Relaxed surfaces of PrAg2Zn3 (P6/mmm)

Miller indices refer to the conventional cell with roughly a = 5.4 Å, c = 4.5 Å. A slab's termination, or an adsorbate's site, needn't be the most stable one. Unless it was free, the lattice is the bulk crystal's, which may come from another functional.

A (10-10) slab with O added as an adsorbate (8 Ag, 1 O, 4 Pr and 12 Zn atoms), relaxed in RPBE with the first 12 atoms held:
25
Lattice="4.5688 5.5224 0 -4.5688 5.5224 0 0 0 23.531" pbc="T T F"
Ag 0 2.761 6.633
Ag 0 8.284 6.633
Zn -2.284 4.074 7.496
Zn 2.284 4.074 7.496
Zn -2.284 6.971 7.496
Zn 2.284 6.971 7.496
Ag 0 0 7.889
Ag 0 5.522 7.889
Pr 0 2.761 9.718
Zn -2.284 5.522 9.718
Zn 2.284 5.522 9.718
Pr 0 8.284 9.718
Ag 0.001 5.519 11.388
Ag -0.001 11.041 11.388
Zn -2.284 6.985 11.895
Zn 2.284 6.969 11.887
Zn 2.284 4.126 12.024
Zn -2.285 4.138 12.087
Ag 0.007 2.797 12.984
Ag -0.007 8.32 12.984
Zn 2.284 7.794 14.426
Zn 2.284 2.912 14.543
Pr -4.234 5.592 14.547
Pr -0.335 5.592 14.548
O -2.284 6.232 15.397

A (10-10) slab with O added as an adsorbate (8 Ag, 1 O, 4 Pr and 12 Zn atoms), relaxed in RPBE with the first 12 atoms held:
25
Lattice="4.5688 5.5224 0 -4.5688 5.5224 0 0 0 23.531" pbc="T T F"
Ag 0 2.761 6.633
Ag 0 8.284 6.633
Zn -2.284 4.074 7.496
Zn 2.284 4.074 7.496
Zn -2.284 6.971 7.496
Zn 2.284 6.971 7.496
Ag 0 0 7.889
Ag 0 5.522 7.889
Pr 0 2.761 9.718
Zn -2.284 5.522 9.718
Zn 2.284 5.522 9.718
Pr 0 8.284 9.718
Ag -4.549 5.522 11.41
Ag -0.02 5.522 11.41
Zn -2.284 4.021 11.828
Zn -2.284 7.024 11.828
Zn 2.284 4.148 12.069
Zn 2.284 6.897 12.069
Ag 0 2.761 13.014
Ag 0 8.284 13.014
Zn -2.284 3.357 14.43
Zn -2.284 7.688 14.43
Pr 0.381 5.522 14.624
Pr 4.188 5.522 14.624
O 2.284 5.522 15.664

A (10-10) slab (8 Ag, 4 Pr and 12 Zn atoms), relaxed in RPBE with the first 12 atoms held:
24
Lattice="4.5688 5.5224 0 -4.5688 5.5224 0 0 0 23.531" pbc="T T F"
Ag 0 2.761 6.633
Ag 0 8.284 6.633
Zn -2.284 4.074 7.496
Zn 2.284 4.074 7.496
Zn -2.284 6.971 7.496
Zn 2.284 6.971 7.496
Ag 0 0 7.889
Ag 0 5.522 7.889
Pr 0 2.761 9.718
Zn -2.284 5.522 9.718
Zn 2.284 5.522 9.718
Pr 0 8.284 9.718
Ag 0.017 5.522 11.276
Ag 4.552 5.522 11.276
Zn -2.284 4.165 12.093
Zn -2.284 6.88 12.093
Zn 2.284 4.186 12.207
Zn 2.284 6.859 12.207
Ag 0 2.761 12.894
Ag 0 8.284 12.894
Pr -4.48 5.522 14.373
Pr -0.088 5.522 14.373
Zn -2.284 2.878 14.509
Zn -2.284 8.167 14.509
